Relaxed structures: I41/amd Sn(101) on P6/mmm AlB2(10-11)

2 cells of Sn(101) on 3 of AlB2(10-11), with [11-1] along [2-1-1-3]; the film is strained by +0.5% and −4.3% in the plane and +2.5% along its normal. The learned potential PET-MAD placed the film on the substrate, for up to three pairs of terminations. DFT then relaxed up to 6 Å on each side of the interface, with the rest of the substrate held and the rest of the film rigid, and the same atoms of each slab alone.

The interface (18 Al, 36 B and 20 Sn atoms), relaxed in r2SCAN+rVV10:
74
Lattice="1.4942 4.166 0 -7.4708 4.166 0 0 0 38.4" pbc="T T F"
B -2.991 1.978 6.711
B -0.003 1.978 6.711
B -4.485 6.144 6.711
Al -5.982 4.474 6.855
Al -2.994 4.474 6.855
Al -0.006 4.474 6.855
B -4.485 2.587 7.223
B -1.496 2.587 7.223
B -5.979 6.753 7.223
B -4.48 3.67 8.601
B -1.491 3.67 8.601
B -5.974 7.836 8.601
Al -2.988 1.894 8.94
Al 0 1.894 8.94
Al -4.482 6.06 8.94
B -5.974 4.221 9.249
B -2.986 4.221 9.249
B 0.002 4.221 9.249
B -1.493 1.156 10.588
B -5.976 5.322 10.588
B -2.987 5.322 10.588
Al -4.482 3.509 10.933
Al -1.494 3.509 10.933
Al -5.977 7.675 10.933
B -2.988 1.694 11.271
B 0 1.694 11.271
B -4.482 5.86 11.271
B -2.988 2.766 12.623
B 0 2.766 12.623
B -4.482 6.932 12.623
Al -1.498 0.957 12.96
Al -5.974 5.124 12.95
Al -2.986 5.123 12.96
B -4.473 3.311 13.291
B -1.49 3.313 13.293
B -5.972 7.48 13.286
B 0.004 0.226 14.64
B -4.474 4.403 14.636
B -1.488 4.394 14.656
Al -2.978 2.598 15.035
Al 0 2.582 15.015
Al -4.481 6.764 15.011
B -5.972 4.959 15.286
B -2.976 4.952 15.327
B 0.012 4.959 15.304
B -5.963 6.048 16.633
B -1.483 1.879 16.668
B -2.973 6.055 16.684
Al -0.016 0.01 17.096
Al -4.521 4.252 17.05
Al -1.4 4.206 17.183
B -2.969 2.383 17.305
B 0.016 2.41 17.337
B -4.479 6.587 17.303
Sn -3.233 3.578 19.455
Sn 0.241 1.626 19.607
Sn -4.612 7.236 19.654
Sn -0.995 5.158 20.413
Sn -3.964 5.24 22.294
Sn -0.136 3.029 22.354
Sn -2.984 2.549 23.21
Sn -6.698 4.529 23.249
Sn -0.673 4.456 25.174
Sn -4.408 6.539 25.174
Sn 0.268 1.782 26.097
Sn -3.467 3.865 26.097
Sn -2.629 1.72 27.986
Sn -6.364 3.803 27.986
Sn -0.19 3.223 29.029
Sn -3.925 5.306 29.029
Sn -3.053 2.972 30.814
Sn -6.789 5.055 30.814
Sn -0.631 4.489 31.801
Sn -4.366 6.572 31.801

The slab of P6/mmm AlB2(10-11) alone (18 Al and 36 B atoms), relaxed in r2SCAN+rVV10:
54
Lattice="1.4942 4.166 0 -7.4708 4.166 0 0 0 24" pbc="T T F"
B -2.991 1.978 6.77
B -0.003 1.978 6.77
B -4.485 6.144 6.77
Al -5.982 4.474 6.914
Al -2.994 4.474 6.914
Al -0.006 4.474 6.914
B -4.485 2.587 7.282
B -1.496 2.587 7.282
B -5.979 6.753 7.282
B -4.48 3.67 8.66
B -1.491 3.67 8.66
B -5.974 7.836 8.66
Al -2.988 1.894 8.999
Al 0 1.894 8.999
Al -4.482 6.06 8.999
B -5.974 4.221 9.308
B -2.986 4.221 9.308
B 0.002 4.221 9.308
B -1.493 1.156 10.647
B -5.976 5.322 10.647
B -2.987 5.322 10.647
Al -4.482 3.509 10.992
Al -1.494 3.509 10.992
Al -5.977 7.675 10.992
B -2.988 1.694 11.33
B 0 1.694 11.33
B -4.482 5.86 11.33
B -2.988 2.766 12.682
B 0 2.766 12.682
B -4.482 6.932 12.682
Al -1.49 0.962 13.061
Al -5.972 5.128 13.061
Al -2.984 5.128 13.061
B -4.479 3.308 13.365
B -1.49 3.308 13.365
B -5.973 7.474 13.365
B 0.011 0.237 14.714
B -4.471 4.402 14.714
B -1.483 4.402 14.714
Al -2.978 2.59 15.102
Al 0.01 2.59 15.102
Al -4.472 6.755 15.102
B -5.964 4.941 15.397
B -2.975 4.941 15.397
B 0.013 4.941 15.397
B -1.486 1.893 16.746
B -5.969 6.059 16.747
B -2.981 6.059 16.747
B -2.98 2.483 17.312
B 0.008 2.483 17.312
Al -4.473 4.157 17.329
Al -1.485 4.157 17.329
B -4.474 6.649 17.312
Al -5.968 8.323 17.328

The strained slab of I41/amd Sn(101) alone (20 Sn atoms), relaxed in r2SCAN+rVV10:
20
Lattice="1.4942 4.166 0 -7.4708 4.166 0 0 0 25.6" pbc="T T F"
Sn 0.323 1.774 6.569
Sn -3.412 3.85 6.567
Sn -0.986 5.341 7.491
Sn -4.72 7.429 7.491
Sn -0.109 3.004 9.342
Sn -3.845 5.088 9.338
Sn -2.898 2.423 10.393
Sn -6.632 4.505 10.392
Sn -0.589 4.461 12.343
Sn -4.325 6.544 12.343
Sn 0.352 1.787 13.266
Sn -3.384 3.87 13.266
Sn -2.545 1.726 15.154
Sn -6.281 3.809 15.154
Sn -0.106 3.228 16.198
Sn -3.842 5.311 16.198
Sn -2.97 2.977 17.983
Sn -6.705 5.06 17.983
Sn -0.547 4.494 18.97
Sn -4.283 6.577 18.97
